Relaxed point defects in ZnHfO3 (R-3c)

Each is one defect in a periodic cell, named by the atoms that it adds and removes. Nearby atoms may have rearranged, and its site needn't be the most stable one. Unless it was free, the lattice is the bulk crystal's, which may come from another functional.

One Hf vacancy (Hf15O48Zn16, charge -4), relaxed in r2SCAN:
79
Lattice="-5.3206 -9.2156 0 -10.6412 0 0 -5.3206 -3.0719 -9.629" pbc="T T T"
Hf -10.637 -3.09 -9.619
Zn -18.758 -10.834 -9.115
Zn -10.674 -6.187 -8.895
Zn -15.919 -6.075 -8.769
Zn -13.245 -10.772 -8.703
O -17.573 -9.145 -8.574
O -15.22 -10.7 -8.512
O -12.286 -9.094 -8.496
O -9.696 -7.847 -8.499
O -7.228 -6.076 -8.537
O -9.711 -4.536 -8.457
O -12.408 -3.221 -8.544
O -9.894 -10.624 -8.396
O -15.018 -7.814 -8.445
O -12.586 -6.14 -8.416
O -7.203 -3.295 -8.397
O -15.023 -4.501 -8.211
Zn -5.431 -3.01 -7.431
Hf -16.014 -9.239 -7.17
Hf -8.039 -4.704 -7.155
Hf -13.275 -4.54 -7.23
Hf -10.596 -9.199 -7.137
O -11.611 -10.688 -6.152
O -14.232 -9.393 -6.105
O -16.676 -7.673 -6.051
O -16.932 -10.619 -6.021
Zn -13.344 -7.704 -6.016
O -11.424 -7.672 -6.013
O -8.962 -6.13 -5.996
O -11.594 -4.702 -5.971
O -8.991 -9.297 -5.893
O -14.192 -5.983 -5.889
O -6.416 -4.812 -5.942
O -8.723 -3.192 -5.891
O -13.944 -3.129 -5.924
Zn -10.648 -3.019 -5.469
Zn -7.894 -7.713 -5.401
Hf -13.257 -10.752 -4.842
Hf -7.976 -10.736 -4.791
Hf -15.963 -6.172 -4.791
Hf -10.662 -6.144 -4.82
Zn -13.366 -4.562 -4.214
Zn -7.917 -4.528 -4.098
O -12.231 -2.997 -3.757
Zn -10.598 -9.256 -3.688
O -12.52 -9.157 -3.733
O -7.352 -9.098 -3.669
O -7.138 -6.303 -3.74
O -12.372 -6.199 -3.665
O -9.853 -4.603 -3.689
O -9.622 -1.776 -3.669
O -15.045 -7.581 -3.556
O -9.738 -7.548 -3.612
O -4.583 -4.652 -3.575
O -6.985 -2.901 -3.569
O -4.324 -1.683 -3.557
Hf -13.298 -7.615 -2.53
Hf -8.025 -7.647 -2.374
Hf -10.618 -3.082 -2.434
Hf -5.272 -3.12 -2.437
Zn -15.948 -9.109 -2.242
O -11.392 -1.548 -1.41
O -14.143 -9.022 -1.293
O -6.37 -7.696 -1.277
O -11.633 -7.823 -1.188
O -11.551 -4.452 -1.154
O -6.055 -1.591 -1.155
O -8.929 -9.065 -1.134
O -14.013 -6.22 -1.113
O -8.77 -6.13 -1.141
O -6.199 -4.444 -1.069
O -8.992 -3.143 -1.083
O -3.628 -3.135 -1.113
Zn -8.007 -1.482 -0.995
Zn -10.687 -6.168 -0.672
Zn -5.306 -6.272 -0.564
Zn -2.487 -1.419 -0.607
Hf -13.29 -4.596 -0.034
Hf -7.982 -4.601 -0.001

One interstitial Zn atom (Hf16O48Zn17, charge +2), loosely relaxed in r2SCAN:
81
Lattice="-5.3206 -9.2156 0 -10.6412 0 0 -5.3206 -3.0719 -9.629" pbc="T T T"
Hf -10.647 -3.054 -9.553
Hf -13.312 -7.703 -9.548
Hf -7.959 -7.68 -9.544
Zn -18.652 -10.753 -8.565
Zn -13.289 -10.786 -8.555
Zn -15.932 -6.114 -8.565
O -9.949 -10.788 -8.452
O -15.004 -4.413 -8.455
O -6.953 -3.224 -8.451
O -15.209 -10.743 -8.389
O -17.658 -9.112 -8.399
O -12.359 -9.112 -8.373
O -15.023 -7.805 -8.399
O -9.685 -7.827 -8.392
O -12.58 -6.133 -8.393
O -7.208 -6.145 -8.383
O -9.657 -4.473 -8.39
O -12.348 -3.182 -8.379
Zn -10.641 -6.142 -8.06
Hf -15.964 -9.213 -7.216
Hf -10.649 -9.202 -7.174
Hf -13.285 -4.609 -7.168
Hf -7.981 -4.63 -7.173
Zn -5.317 -3.068 -7.166
O -11.384 -7.639 -6.053
O -8.968 -6.042 -6.052
O -11.556 -4.75 -6.064
O -11.538 -10.735 -5.998
O -8.957 -9.376 -5.994
Zn -13.313 -7.66 -5.968
O -14.282 -5.998 -6.008
O -6.21 -4.627 -6.002
O -14.168 -3.074 -6.001
Zn -10.604 -3.073 -6.01
O -8.682 -3.068 -6.01
O -16.888 -10.613 -5.94
O -14.297 -9.322 -5.936
O -16.705 -7.722 -5.932
Zn -7.998 -7.71 -5.948
Hf -13.306 -10.746 -4.813
Hf -10.644 -6.138 -4.773
Hf -5.324 -6.147 -4.811
Zn -5.323 -3.073 -4.828
Hf -13.287 -1.551 -4.812
Zn -15.962 -9.211 -3.955
O -12.536 -9.21 -3.627
O -7.259 -9.223 -3.615
O -9.686 -7.566 -3.621
O -14.994 -7.536 -3.612
O -12.345 -6.259 -3.612
O -7.038 -6.255 -3.621
O -9.886 -4.609 -3.611
O -12.356 -2.974 -3.609
O -9.672 -1.674 -3.617
O -4.628 -4.569 -3.536
O -6.961 -2.931 -3.547
O -4.379 -1.73 -3.548
Zn -10.623 -9.239 -3.425
Zn -7.972 -4.586 -3.374
Zn -13.328 -4.618 -3.315
Hf -13.276 -7.686 -2.442
Hf -7.994 -7.666 -2.441
Hf -10.646 -3.086 -2.444
Hf -5.327 -3.071 -2.116
O -14.21 -9.083 -1.211
O -8.952 -9.063 -1.181
O -11.598 -7.817 -1.187
O -6.304 -7.763 -1.22
O -14.002 -6.13 -1.201
Zn -10.643 -6.141 -1.152
O -8.712 -6.138 -1.193
Zn -5.274 -6.142 -1.185
O -11.618 -4.475 -1.198
O -6.31 -4.521 -1.151
O -8.957 -3.228 -1.181
O -3.574 -3.208 -1.155
O -11.398 -1.574 -1.219
Zn -2.679 -1.508 -1.165
Zn -7.999 -1.571 -1.119
O -6.078 -1.498 -1.141
Hf -15.961 -9.21 -0.256

One interstitial Hf atom (Hf17O48Zn16, charge +4), loosely relaxed in r2SCAN:
81
Lattice="-5.3206 -9.2156 0 -10.6412 0 0 -5.3206 -3.0719 -9.629" pbc="T T T"
Hf -15.962 -12.257 -9.535
Hf -18.565 -7.671 -9.537
Hf -13.333 -7.745 -9.517
O -9.948 -10.719 -8.579
O -14.95 -4.429 -8.571
O -15.213 -10.69 -8.469
O -17.595 -9.14 -8.501
O -9.745 -7.868 -8.522
O -15.079 -7.84 -8.478
O -12.587 -6.076 -8.498
O -9.614 -4.505 -8.491
O -12.406 -3.208 -8.467
O -6.956 -3.236 -8.534
Zn -18.65 -10.739 -8.42
O -12.319 -9.169 -8.43
O -7.179 -6.115 -8.431
Zn -15.896 -6.111 -8.282
Zn -13.314 -10.819 -8.089
Zn -10.642 -6.148 -7.931
Zn -5.272 -3.047 -7.442
Hf -15.971 -9.218 -7.187
Hf -10.631 -9.145 -7.163
Hf -13.24 -4.642 -7.169
Hf -8.012 -4.649 -7.218
O -8.624 -2.958 -6.155
O -11.517 -10.805 -6.053
O -8.92 -9.419 -6.071
O -11.39 -7.578 -6.14
O -14.364 -6.003 -6.112
O -9.013 -6.048 -6.144
O -11.522 -4.749 -6.126
O -14.239 -3.047 -6.056
O -16.886 -10.666 -6.002
O -14.221 -9.311 -6.03
O -16.759 -7.706 -5.99
O -6.15 -4.591 -6.049
Zn -10.536 -3.105 -5.694
Zn -8.07 -7.7 -5.621
Zn -13.301 -7.597 -5.61
Hf -5.321 -3.085 -4.899
Hf -18.519 -10.735 -4.805
Hf -13.362 -10.668 -4.778
Hf -15.996 -6.244 -4.799
Hf -10.641 -6.133 -4.76
Zn -15.97 -9.215 -3.78
O -9.613 -7.59 -3.75
O -12.48 -9.165 -3.706
O -7.26 -9.161 -3.69
O -14.914 -7.592 -3.739
O -12.412 -6.3 -3.735
O -7.103 -6.238 -3.714
O -9.877 -4.523 -3.746
O -12.351 -3.02 -3.678
O -9.738 -1.711 -3.731
O -4.653 -4.536 -3.614
O -6.915 -2.937 -3.612
O -4.401 -1.776 -3.607
Zn -10.588 -9.21 -3.111
Zn -13.32 -4.645 -3.084
Zn -8.003 -4.584 -3.071
Hf -13.255 -7.689 -2.404
Hf -8.002 -7.611 -2.417
Hf -10.651 -3.124 -2.425
Hf -5.359 -3.085 -1.989
O -9.059 -9.1 -1.35
O -6.245 -7.73 -1.357
O -11.45 -1.538 -1.363
O -14.235 -9.138 -1.323
O -11.545 -7.838 -1.267
O -13.993 -6.074 -1.292
O -8.743 -6.07 -1.284
O -11.661 -4.517 -1.288
O -8.892 -3.276 -1.292
O -6.351 -4.574 -1.186
O -3.548 -3.229 -1.206
O -6.106 -1.47 -1.171
Zn -2.715 -1.491 -1.05
Zn -10.654 -6.145 -0.855
Zn -5.243 -6.143 -0.709
Zn -8.028 -1.588 -0.709
Hf -16 -9.208 -0.41

One interstitial Hf atom (Hf17O48Zn16, charge +3, atomic moments summing to 0.9 μB), loosely relaxed in r2SCAN:
81
Lattice="-5.3206 -9.2156 0 -10.6412 0 0 -5.3206 -3.0719 -9.629" pbc="T T T"
Hf -15.983 -12.258 -9.561
Hf -18.574 -7.662 -9.557
Hf -13.309 -7.736 -9.541
O -9.966 -10.71 -8.609
O -14.922 -4.447 -8.619
O -6.996 -3.27 -8.593
O -15.226 -10.686 -8.49
O -17.597 -9.129 -8.503
O -15.069 -7.86 -8.501
O -9.741 -7.868 -8.52
O -12.573 -6.079 -8.502
O -9.582 -4.511 -8.536
O -12.42 -3.194 -8.473
O -12.323 -9.185 -8.446
O -7.167 -6.095 -8.447
Zn -18.671 -10.715 -8.329
Zn -15.87 -6.129 -8.17
Zn -13.327 -10.838 -8.074
Zn -10.63 -6.144 -7.967
Zn -5.27 -3.08 -7.515
Hf -15.969 -9.226 -7.174
Hf -8.006 -4.661 -7.162
Hf -13.226 -4.62 -7.152
Hf -10.659 -9.153 -7.141
O -9.025 -6.089 -6.157
O -14.424 -6 -6.178
O -8.618 -2.933 -6.182
O -8.9 -9.464 -6.121
O -11.412 -7.57 -6.142
O -11.486 -4.756 -6.15
O -16.864 -10.66 -5.987
O -14.246 -9.29 -6.01
O -16.758 -7.711 -5.998
O -6.294 -4.726 -5.953
O -11.588 -10.612 -5.948
O -14.037 -3.098 -5.947
Zn -8.063 -7.742 -5.607
Zn -13.332 -7.571 -5.613
Zn -10.523 -3.103 -5.599
Hf -5.324 -3.072 -5.059
Hf -13.337 -10.647 -4.752
Hf -5.392 -6.229 -4.768
Hf -10.643 -6.14 -4.768
Hf -13.194 -1.545 -4.774
Zn -15.963 -9.216 -3.83
O -9.619 -7.602 -3.76
O -12.427 -6.293 -3.764
O -9.881 -4.516 -3.768
O -12.489 -9.151 -3.658
O -7.251 -9.129 -3.716
O -14.904 -7.592 -3.748
O -7.117 -6.251 -3.679
O -4.644 -4.53 -3.67
O -12.315 -3.032 -3.667
O -6.925 -2.941 -3.672
O -4.404 -1.761 -3.668
O -9.753 -1.721 -3.73
Zn -10.584 -9.229 -3.127
Zn -13.336 -4.632 -3.134
Zn -7.997 -4.571 -3.095
Hf -13.253 -7.666 -2.399
Hf -8.015 -7.638 -2.403
Hf -10.657 -3.123 -2.399
Hf -5.332 -3.076 -2.097
O -14.229 -9.143 -1.353
O -6.242 -7.723 -1.37
O -11.473 -1.543 -1.363
O -9.058 -9.109 -1.335
O -11.548 -7.818 -1.259
O -14.002 -6.054 -1.301
O -8.734 -6.076 -1.282
O -11.649 -4.526 -1.277
O -8.872 -3.286 -1.312
O -6.328 -4.549 -1.211
O -3.552 -3.211 -1.214
O -6.101 -1.48 -1.202
Zn -10.635 -6.139 -0.764
Zn -5.25 -6.131 -0.672
Zn -8.021 -1.595 -0.693
Zn -2.717 -1.483 -0.723
Hf -15.989 -9.212 -0.462

O in place of one Hf atom (Hf15O49Zn16, charge +2, atomic moments summing to 1.7 μB), loosely relaxed in r2SCAN:
80
Lattice="-5.3206 -9.2156 0 -10.6412 0 0 -5.3206 -3.0719 -9.629" pbc="T T T"
Hf -18.535 -7.707 -9.625
Hf -13.356 -7.729 -9.58
Zn -10.576 -6.095 -8.94
Zn -16.036 -5.943 -8.861
O -14.589 -4.688 -8.675
O -9.805 -10.337 -8.583
O -7.33 -3.382 -8.574
Zn -13.329 -10.834 -8.547
O -12.361 -9.194 -8.474
O -9.777 -7.894 -8.496
O -15.081 -7.71 -8.487
O -12.49 -6.157 -8.452
O -9.62 -4.421 -8.433
O -15.255 -10.762 -8.34
O -7.264 -6.199 -8.349
O -12.226 -3.145 -8.328
O -17.781 -9.018 -8.23
Zn -18.654 -10.798 -7.977
Hf -15.914 -9.1 -7.27
Hf -10.794 -9.151 -7.071
Hf -13.224 -4.686 -7.093
Hf -7.982 -4.692 -7.035
Zn -10.644 -2.961 -6.606
Zn -7.925 -7.83 -6.328
O -14.027 -2.975 -6.201
O -11.469 -4.691 -6.056
O -16.956 -10.553 -6.029
O -11.639 -10.637 -5.976
O -9.054 -9.375 -5.964
O -8.919 -6.175 -6.031
O -6.232 -4.67 -6.03
O -8.765 -3.11 -5.999
O -14.349 -9.35 -5.934
O -16.671 -7.72 -5.891
O -11.463 -7.697 -5.864
O -14.25 -5.947 -5.944
Zn -5.255 -3.033 -5.587
Zn -13.41 -7.666 -5.522
Hf -10.589 -6.063 -4.879
Hf -5.376 -6.07 -4.764
Hf -13.257 -1.587 -4.772
Hf -8.062 -1.634 -4.756
Zn -15.95 -9.157 -4.203
Zn -10.698 -9.224 -3.957
O -14.872 -7.53 -3.784
O -4.445 -1.71 -3.71
O -7.198 -9.269 -3.615
O -12.62 -9.195 -3.64
O -9.717 -7.578 -3.577
O -12.32 -6.266 -3.645
O -4.617 -4.483 -3.639
O -12.398 -3.025 -3.623
O -7.034 -2.976 -3.58
O -9.759 -1.631 -3.6
O -6.991 -6.29 -3.512
O -9.908 -4.786 -3.422
Zn -13.369 -4.659 -3.245
Zn -7.954 -4.632 -3.001
Hf -8.047 -7.774 -2.548
Hf -13.268 -7.6 -2.49
Hf -10.676 -3.054 -2.494
Hf -5.354 -3.01 -2.366
Zn -10.549 -6.121 -1.688
O -5.807 -7.864 -1.4
O -14.483 -9.049 -1.297
O -14.006 -6.023 -1.347
O -11.661 -4.565 -1.272
O -8.883 -3.337 -1.327
O -11.609 -7.75 -1.249
O -8.618 -6.199 -1.228
O -8.886 -9.04 -1.14
O -6.266 -4.485 -1.142
O -6.168 -1.536 -1.077
O -3.741 -3.122 -0.994
O -11.422 -1.986 -0.965
O -15.795 -8.914 -0.833
Zn -8.097 -1.638 -0.663
Zn -5.185 -6.044 -0.556
Zn -2.603 -1.461 -0.617
Hf -10.689 -9.108 -0.085

O in place of one Hf atom (Hf15O49Zn16, charge -4), loosely relaxed in r2SCAN:
80
Lattice="-5.3206 -9.2156 0 -10.6412 0 0 -5.3206 -3.0719 -9.629" pbc="T T T"
Hf -13.243 -7.722 -9.573
Hf -8.049 -7.611 -9.607
Hf -10.674 -3.121 -9.587
Zn -5.471 -3.109 -9.404
Zn -13.289 -10.78 -8.98
Zn -16.012 -6.085 -8.937
Zn -18.668 -10.752 -8.636
O -15.235 -10.669 -8.482
O -9.942 -10.61 -8.49
O -15.072 -7.833 -8.485
O -14.899 -4.517 -8.518
O -17.677 -9.071 -8.372
O -12.328 -9.106 -8.376
O -12.58 -6.082 -8.439
O -7.271 -6.167 -8.308
O -9.747 -4.456 -8.316
O -12.337 -3.185 -8.326
O -7.128 -3.191 -8.342
O -9.627 -7.772 -8.234
Zn -10.687 -6.121 -7.786
Hf -7.98 -4.522 -7.202
Hf -10.697 -9.305 -7.125
Hf -15.906 -9.207 -7.124
Hf -13.423 -4.56 -7.145
Zn -7.996 -7.663 -6.498
O -9.08 -6.059 -6.061
O -16.897 -10.596 -5.951
O -16.737 -7.688 -6.01
O -11.439 -7.61 -6.027
O -11.597 -4.824 -6.025
O -14.271 -9.347 -5.942
O -8.938 -9.336 -5.942
O -14.29 -5.966 -5.928
O -8.783 -3.092 -5.867
O -6.61 -4.819 -5.754
O -13.848 -3.165 -5.794
Zn -10.731 -3.104 -5.778
O -11.551 -10.39 -5.703
Zn -13.359 -7.674 -5.441
Hf -7.982 -10.719 -4.762
Hf -5.412 -6.118 -4.803
Hf -10.627 -6.199 -4.703
Hf -7.978 -1.558 -4.737
Zn -7.898 -4.595 -4.065
Zn -13.405 -4.523 -4.06
Zn -10.715 -9.376 -3.946
O -14.912 -7.535 -3.767
O -12.642 -9.087 -3.621
O -9.769 -7.671 -3.598
O -12.421 -6.222 -3.635
O -9.837 -4.637 -3.626
O -4.636 -4.636 -3.551
O -12.231 -2.985 -3.642
O -7.055 -6.328 -3.542
O -7.044 -2.913 -3.497
O -9.684 -1.685 -3.527
O -4.278 -1.687 -3.473
O -7.194 -9.275 -3.433
Zn -15.902 -9.188 -3.36
Hf -8.049 -7.661 -2.407
Hf -10.609 -3.128 -2.376
Hf -13.304 -7.597 -2.333
Hf -5.352 -3.126 -2.344
O -14.998 -8.722 -1.479
O -3.608 -3.166 -1.164
Zn -2.614 -1.485 -1.204
O -8.971 -9.092 -1.108
O -11.59 -7.731 -1.113
O -8.752 -6.172 -1.104
O -14.066 -6.13 -1.079
O -6.216 -4.551 -1.086
O -11.592 -4.478 -1.07
O -8.964 -3.275 -1.109
O -6.059 -1.565 -1.126
O -6.6 -7.76 -0.988
O -11.376 -1.758 -1.045
O -13.668 -9.111 -0.94
Zn -5.339 -6.34 -0.687
Zn -10.639 -6.127 -0.583
Zn -7.936 -1.751 -0.504

O in place of one Hf atom (Hf15O49Zn16, charge +1, atomic moments summing to 2.6 μB), loosely relaxed in r2SCAN:
80
Lattice="-5.3206 -9.2156 0 -10.6412 0 0 -5.3206 -3.0719 -9.629" pbc="T T T"
Hf -13.347 -7.703 -9.564
Zn -10.551 -6.121 -8.906
Zn -16.025 -5.847 -8.897
Zn -13.33 -10.832 -8.566
O -9.775 -10.345 -8.575
O -14.606 -4.601 -8.638
O -7.308 -3.373 -8.556
O -12.346 -9.201 -8.487
O -9.749 -7.927 -8.489
O -15.077 -7.697 -8.49
O -9.603 -4.433 -8.456
O -12.44 -6.204 -8.435
O -15.253 -10.759 -8.344
O -7.263 -6.203 -8.35
O -12.195 -3.152 -8.305
O -17.767 -9.03 -8.232
Zn -18.632 -10.817 -7.955
Hf -15.899 -9.088 -7.283
Hf -10.79 -9.153 -7.076
Hf -13.279 -4.712 -7.148
Hf -7.982 -4.694 -7.042
Zn -10.67 -2.969 -6.572
Zn -7.925 -7.826 -6.354
O -14.014 -2.969 -6.182
O -11.487 -4.702 -6.062
O -11.64 -10.65 -5.991
O -16.957 -10.542 -6.025
O -9.057 -9.365 -5.95
O -8.927 -6.173 -6.035
O -6.238 -4.672 -6.022
O -8.777 -3.113 -6.007
O -14.343 -9.347 -5.937
O -16.672 -7.718 -5.897
O -11.457 -7.712 -5.851
O -14.256 -5.962 -5.937
Zn -5.245 -3.039 -5.589
Zn -13.404 -7.666 -5.497
Hf -10.598 -6.042 -4.886
Hf -5.374 -6.071 -4.766
Hf -13.26 -1.592 -4.77
Hf -8.062 -1.644 -4.762
Zn -15.954 -9.166 -4.202
Zn -10.693 -9.211 -3.953
O -14.881 -7.537 -3.777
O -4.448 -1.701 -3.701
O -7.202 -9.265 -3.614
O -12.621 -9.2 -3.645
O -9.72 -7.566 -3.553
O -12.326 -6.282 -3.647
O -4.616 -4.482 -3.639
O -12.399 -3.026 -3.624
O -7.031 -2.979 -3.589
O -9.755 -1.639 -3.615
O -6.988 -6.285 -3.516
O -9.903 -4.78 -3.44
Zn -13.363 -4.665 -3.254
Zn -7.96 -4.632 -2.997
Hf -8.031 -7.768 -2.541
Hf -13.278 -7.613 -2.477
Hf -10.684 -3.042 -2.477
Hf -5.361 -3.005 -2.358
Zn -10.538 -6.145 -1.702
O -5.852 -7.861 -1.391
O -14.012 -6.028 -1.352
O -14.506 -9.022 -1.299
O -11.655 -4.598 -1.287
O -8.879 -3.331 -1.322
O -11.62 -7.768 -1.244
O -8.607 -6.194 -1.229
O -6.264 -4.484 -1.156
O -8.881 -9.029 -1.128
O -6.19 -1.528 -1.084
O -3.742 -3.135 -0.997
O -11.437 -1.961 -1.018
O -15.832 -8.935 -0.851
Zn -5.198 -6.061 -0.587
Zn -8.143 -1.604 -0.623
Zn -2.596 -1.455 -0.601
Hf -10.69 -9.119 -0.08
Hf -13.195 -4.641 -0.003

Hf in place of one O atom (Hf17O47Zn16, charge +4), loosely relaxed in r2SCAN:
80
Lattice="-5.3206 -9.2156 0 -10.6412 0 0 -5.3206 -3.0719 -9.629" pbc="T T T"
Hf -8.093 -7.721 -9.304
Zn -16.085 -6.198 -9.06
Zn -13.398 -10.796 -8.781
O -12.317 -9.184 -8.572
O -15.09 -7.863 -8.625
O -12.429 -6.235 -8.554
O -15.078 -4.572 -8.629
O -7.088 -3.251 -8.618
O -15.318 -10.698 -8.498
O -12.394 -3.17 -8.453
O -9.908 -10.752 -8.441
O -7.319 -6.083 -8.428
O -17.699 -9.077 -8.331
O -9.793 -7.843 -8.334
O -9.763 -4.336 -8.346
Zn -10.543 -6.084 -7.976
Zn -18.652 -10.742 -7.821
Hf -13.365 -4.755 -7.734
Hf -10.815 -9.28 -7.169
Hf -15.905 -9.162 -7.205
Hf -7.868 -4.49 -7.176
Zn -10.672 -3.085 -6.592
O -17.057 -10.683 -6.165
O -9.031 -6.016 -6.183
O -8.931 -9.399 -6.083
Zn -8.018 -7.679 -6.13
O -14.224 -5.91 -6.076
O -11.737 -4.738 -6.126
O -8.792 -3.052 -6.066
Zn -4.857 -3.045 -6.064
O -11.552 -10.747 -5.996
O -14.267 -9.358 -6.039
O -11.437 -7.664 -6.002
O -16.734 -7.643 -6.049
O -6.232 -4.603 -6.002
Zn -13.356 -7.73 -5.513
Hf -5.497 -6.13 -4.87
Hf -7.981 -1.607 -4.936
Hf -10.49 -6.22 -4.783
Hf -13.294 -4.63 -4.812
Hf -7.921 -10.534 -4.72
O -14.853 -7.44 -3.81
O -12.623 -9.116 -3.696
O -9.631 -7.654 -3.701
O -7.082 -6.253 -3.662
O -12.4 -6.085 -3.711
O -4.379 -4.54 -3.69
O -12.461 -3.085 -3.716
O -7.085 -9.174 -3.596
O -9.917 -4.643 -3.63
O -4.309 -1.651 -3.627
O -9.623 -1.638 -3.556
Zn -10.713 -9.269 -3.505
O -7.092 -2.854 -3.506
Zn -15.788 -9.099 -3.336
Zn -7.988 -4.578 -3.239
Hf -10.623 -3.058 -2.513
Hf -7.988 -7.688 -2.414
Hf -13.283 -7.621 -2.37
Hf -5.335 -3.001 -2.407
Zn -13.333 -4.421 -2.27
Zn -8.045 -1.558 -1.83
O -14.355 -9.066 -1.429
O -6.34 -4.509 -1.379
O -6.106 -1.415 -1.375
O -6.245 -7.809 -1.288
O -11.578 -7.721 -1.288
O -8.964 -3.266 -1.302
O -8.935 -9.047 -1.158
O -8.708 -6.169 -1.246
O -14.049 -6.019 -1.22
O -11.375 -1.615 -1.211
O -11.668 -4.411 -1.132
O -3.676 -3.168 -1.108
Zn -5.356 -6.122 -0.941
Zn -10.629 -6.082 -0.792
Zn -2.643 -1.497 -0.767
Hf -15.932 -9.161 -0.055
Hf -10.724 -9.2 -0.089
Hf -7.951 -4.641 -0.059

Hf in place of one O atom (Hf17O47Zn16, charge +6), loosely relaxed in r2SCAN:
80
Lattice="-5.3206 -9.2156 0 -10.6412 0 0 -5.3206 -3.0719 -9.629" pbc="T T T"
Hf -8.045 -7.708 -9.213
Zn -16.046 -6.106 -8.98
Zn -13.415 -10.78 -8.58
O -15.104 -7.791 -8.541
O -12.482 -6.228 -8.509
O -7.317 -6.005 -8.455
Zn -18.654 -10.792 -8.439
O -15.319 -10.736 -8.43
O -12.387 -9.145 -8.443
Zn -10.57 -6.047 -8.393
O -15.079 -4.472 -8.449
O -12.296 -3.193 -8.435
O -7.006 -3.145 -8.402
O -9.945 -10.798 -8.286
O -17.723 -9.125 -8.264
O -9.729 -4.335 -8.327
O -9.747 -7.771 -8.214
Hf -13.318 -4.707 -7.637
Hf -10.802 -9.208 -7.229
Hf -15.897 -9.124 -7.199
Hf -7.917 -4.526 -7.125
Zn -10.613 -3.109 -6.738
Zn -5.284 -2.969 -6.387
O -16.81 -10.662 -6.092
O -14.261 -9.299 -6
O -16.786 -7.657 -6.002
O -8.94 -5.953 -5.99
O -14.243 -5.873 -5.995
O -11.738 -4.722 -6.031
O -13.97 -3.053 -6.014
O -8.764 -3.039 -5.986
O -11.44 -7.688 -5.863
O -6.256 -4.603 -5.947
O -11.538 -10.547 -5.793
O -9.094 -9.38 -5.764
Zn -8.084 -7.688 -5.729
Zn -13.385 -7.64 -5.672
Hf -18.326 -10.613 -4.948
Hf -5.492 -6.16 -4.853
Hf -13.404 -10.754 -4.83
Hf -10.551 -6.057 -4.794
Hf -13.357 -4.523 -4.732
Zn -10.797 -9.03 -4.338
O -9.675 -7.548 -3.684
O -14.919 -7.392 -3.664
O -12.598 -9.16 -3.586
O -7.21 -9.18 -3.645
O -7.064 -6.246 -3.602
O -12.438 -5.993 -3.596
O -9.944 -4.563 -3.567
Zn -8.016 -4.565 -3.621
O -4.438 -4.467 -3.601
O -12.527 -2.981 -3.603
O -7.094 -2.865 -3.47
O -9.66 -1.534 -3.44
Zn -15.931 -9.023 -3.236
Hf -13.249 -7.655 -2.381
Hf -8.075 -7.713 -2.405
Hf -10.618 -3.012 -2.421
Zn -13.313 -4.525 -2.195
Hf -5.495 -3.21 -2.234
Zn -8.021 -1.508 -1.699
O -6.225 -7.899 -1.367
O -6.069 -1.54 -1.253
O -8.89 -9.132 -1.16
O -14.265 -9.008 -1.226
O -11.603 -7.689 -1.187
O -8.728 -6.208 -1.171
Zn -5.302 -6.245 -1.247
O -6.315 -4.609 -1.207
O -8.996 -3.195 -1.182
O -14.027 -6.064 -1.093
O -11.672 -4.383 -1.066
O -3.722 -3.211 -1.084
O -11.381 -1.598 -1.087
Zn -10.641 -6.042 -0.928
Zn -2.659 -1.586 -0.747
Hf -10.664 -9.172 -0.161
Hf -5.333 -9.178 -0.019
Hf -8.041 -4.664 -0.005

Hf in place of one O atom (Hf17O47Zn16, charge -4, atomic moments summing to 1.4 μB), loosely relaxed in r2SCAN:
80
Lattice="-5.3206 -9.2156 0 -10.6412 0 0 -5.3206 -3.0719 -9.629" pbc="T T T"
Hf -8.049 -7.643 -9.608
Hf -5.317 -3.121 -9.522
O -10.097 -10.444 -8.762
Zn -16.062 -6.413 -8.779
O -14.928 -4.843 -8.803
O -12.315 -3.697 -8.684
O -17.48 -8.857 -8.572
O -15.348 -10.74 -8.515
O -7.292 -6.021 -8.52
O -14.915 -7.946 -8.424
O -9.675 -4.462 -8.406
O -7.037 -3.096 -8.355
O -12.346 -9.067 -8.276
O -9.66 -7.702 -8.308
O -12.626 -6.361 -8.349
Zn -13.436 -10.696 -7.985
Zn -10.719 -6.045 -7.903
Zn -19.74 -11.493 -7.323
Zn -17.441 -11.493 -7.315
Hf -7.98 -4.579 -7.316
Hf -10.498 -9.227 -7.158
Hf -13.512 -4.726 -7.233
Hf -16.106 -9.185 -7.082
Zn -13.225 -7.795 -6.681
O -16.767 -7.378 -6.312
O -11.604 -5.115 -6.255
O -14.165 -9.512 -6.233
O -14.3 -6.264 -6.071
O -11.593 -10.582 -5.897
O -11.376 -7.786 -5.936
O -8.976 -5.876 -5.941
O -6.372 -4.704 -5.905
O -8.646 -3.084 -5.942
Zn -10.651 -3.253 -5.7
O -9.019 -9.089 -5.648
Zn -7.943 -7.502 -5.594
Hf -5.235 -3.083 -5.342
O -16.695 -9.623 -5.218
Hf -18.349 -10.719 -4.924
Hf -15.907 -6.296 -4.844
Hf -13.374 -10.641 -4.713
Hf -10.8 -6.208 -4.728
Zn -13.343 -4.351 -4.368
Zn -8.022 -4.647 -4.28
Zn -10.548 -9.251 -4.032
O -7.162 -6.464 -3.802
O -4.774 -4.575 -3.76
O -9.989 -4.478 -3.821
O -6.917 -2.991 -3.805
O -4.402 -1.871 -3.802
O -12.51 -9.143 -3.631
O -15.054 -7.583 -3.553
O -12.483 -6.1 -3.646
O -9.773 -7.511 -3.541
O -9.595 -1.623 -3.464
O -12.312 -2.82 -3.423
O -7.51 -9.397 -3.279
Zn -16.111 -9.228 -3.282
Hf -13.27 -7.622 -2.375
Hf -10.562 -3.108 -2.359
Hf -8.092 -7.68 -2.31
Hf -5.362 -3.18 -2.264
Zn -2.575 -1.558 -1.742
O -6.317 -7.921 -1.283
O -8.781 -3.288 -1.288
O -3.626 -3.162 -1.279
O -6.121 -1.608 -1.322
O -8.983 -9.175 -1.198
O -14.312 -9.011 -1.208
O -11.623 -7.828 -1.193
O -13.996 -6.051 -1.247
O -6.197 -4.674 -1.183
O -11.303 -1.508 -1.227
O -8.809 -6.208 -1.121
O -11.466 -4.359 -1.029
Zn -5.23 -6.365 -0.878
Zn -8.06 -1.482 -0.777
Zn -10.737 -6.203 -0.488
Hf -7.933 -4.697 -0.066
Hf -5.315 -0.094 -0.105
